Relaxed structures: Fm-3m NbN(100) on R-3m Ca2PI(10-14)

4 cells of NbN(100) on 1 of Ca2PI(10-14), with [001] along [1-210]; the film is strained by +0.9% and −2.6% in the plane and +0.6% along its normal. The learned potential PET-MAD placed the film on the substrate, for up to three pairs of terminations. DFT then relaxed up to 6 Å on each side of the interface, with the rest of the substrate held and the rest of the film rigid, and the same atoms of each slab alone.

The interface (12 Ca, 6 I, 24 N, 24 Nb and 6 P atoms), relaxed in r2SCAN+rVV10:
72
Lattice="4.289 0 0 0 8.8878 0 0 0 43.2" pbc="T T F"
I 2.144 3.005 6.804
Ca 0 5.642 6.851
P 2.145 7.388 6.938
Ca 0 0.368 7.161
Ca 2.144 7.644 9.762
P 0 0.621 9.993
I 4.288 5.045 10.023
Ca 2.145 2.474 10.198
Ca 0 0.82 12.816
P 2.145 2.679 13.06
I 2.145 7.122 13.06
Ca 0 4.537 13.305
Ca 2.145 2.89 15.901
I 0 0.304 16.145
P 0 4.748 16.145
Ca 2.145 6.607 16.389
Ca 0 4.956 18.955
I 2.144 2.321 19.206
P 2.145 6.82 19.245
Ca 0 8.67 19.527
I 0 4.339 22.086
Ca 2.144 6.798 22.088
P 4.288 8.811 22.418
Ca 2.144 1.657 22.561
N 2.149 5.684 24.927
N 2.148 1.227 24.995
N 0.004 3.322 25.143
Nb 0.003 0.979 25.198
N 0.005 7.722 25.227
Nb 0.004 5.519 25.31
Nb 2.149 3.565 25.352
Nb 2.15 7.93 25.352
Nb 2.147 1.001 27.249
Nb 2.149 5.437 27.28
N 0.002 1.242 27.397
N 2.148 3.166 27.397
Nb 0.004 3.44 27.381
N 0.004 5.685 27.399
N 2.151 7.613 27.4
Nb 0.006 7.929 27.417
N 2.151 1.206 29.522
N 2.148 5.64 29.529
Nb 0.007 0.946 29.625
N 0.004 3.148 29.578
Nb 2.148 3.433 29.585
Nb 0.004 5.389 29.626
N 0.001 7.589 29.597
Nb 2.146 7.901 29.552
N 0.005 1.202 31.757
Nb 2.15 1.202 31.757
Nb 0.005 3.424 31.757
N 2.15 3.424 31.757
N 0.005 5.646 31.757
Nb 2.15 5.646 31.757
Nb 0.005 7.867 31.757
N 2.15 7.867 31.757
N 2.151 1.206 33.926
N 0.006 3.428 33.926
N 2.151 5.65 33.926
N 0.006 7.872 33.926
Nb 0.008 1.207 34.128
Nb 2.152 3.429 34.128
Nb 0.008 5.651 34.128
Nb 2.152 7.873 34.128
Nb 2.158 1.201 36.052
Nb 0.014 3.423 36.052
Nb 2.158 5.645 36.052
Nb 0.014 7.867 36.052
N 0.015 1.203 36.336
N 2.159 3.425 36.336
N 0.015 5.647 36.336
N 2.159 7.869 36.336

The strained slab of Fm-3m NbN(100) alone (24 N and 24 Nb atoms), relaxed in r2SCAN+rVV10:
48
Lattice="4.289 0 0 0 8.8878 0 0 0 25.6" pbc="T T F"
N 2.038 0.714 7.065
N 4.183 2.907 7.065
N 2.038 5.158 7.066
N 4.183 7.351 7.065
Nb 4.182 0.657 7.427
Nb 2.038 2.966 7.429
Nb 4.182 5.101 7.427
Nb 2.038 7.41 7.429
Nb 2.037 0.569 9.381
Nb 4.183 3.044 9.382
Nb 2.037 5.013 9.381
Nb 4.183 7.488 9.382
N 4.182 0.818 9.526
N 2.038 2.795 9.525
N 4.182 5.262 9.526
N 2.038 7.239 9.525
N 2.036 0.568 11.623
N 4.183 3.064 11.62
N 2.036 5.012 11.623
N 4.183 7.508 11.62
Nb 4.18 0.861 11.776
Nb 2.039 2.774 11.769
Nb 4.18 5.305 11.776
Nb 2.039 7.218 11.769
Nb 2.036 0.68 13.891
N 4.18 0.68 13.891
N 2.036 2.902 13.891
Nb 4.18 2.902 13.891
Nb 2.036 5.124 13.891
N 4.18 5.124 13.891
N 2.036 7.346 13.891
Nb 4.18 7.346 13.891
N 2.037 0.685 16.06
N 4.181 2.907 16.06
N 2.037 5.129 16.06
N 4.181 7.351 16.06
Nb 4.183 0.685 16.262
Nb 2.038 2.907 16.262
Nb 4.183 5.129 16.262
Nb 2.038 7.351 16.262
Nb 2.045 0.68 18.186
Nb 4.189 2.902 18.186
Nb 2.045 5.123 18.186
Nb 4.189 7.346 18.186
N 4.19 0.681 18.47
N 2.045 2.903 18.47
N 4.19 5.125 18.47
N 2.045 7.347 18.47
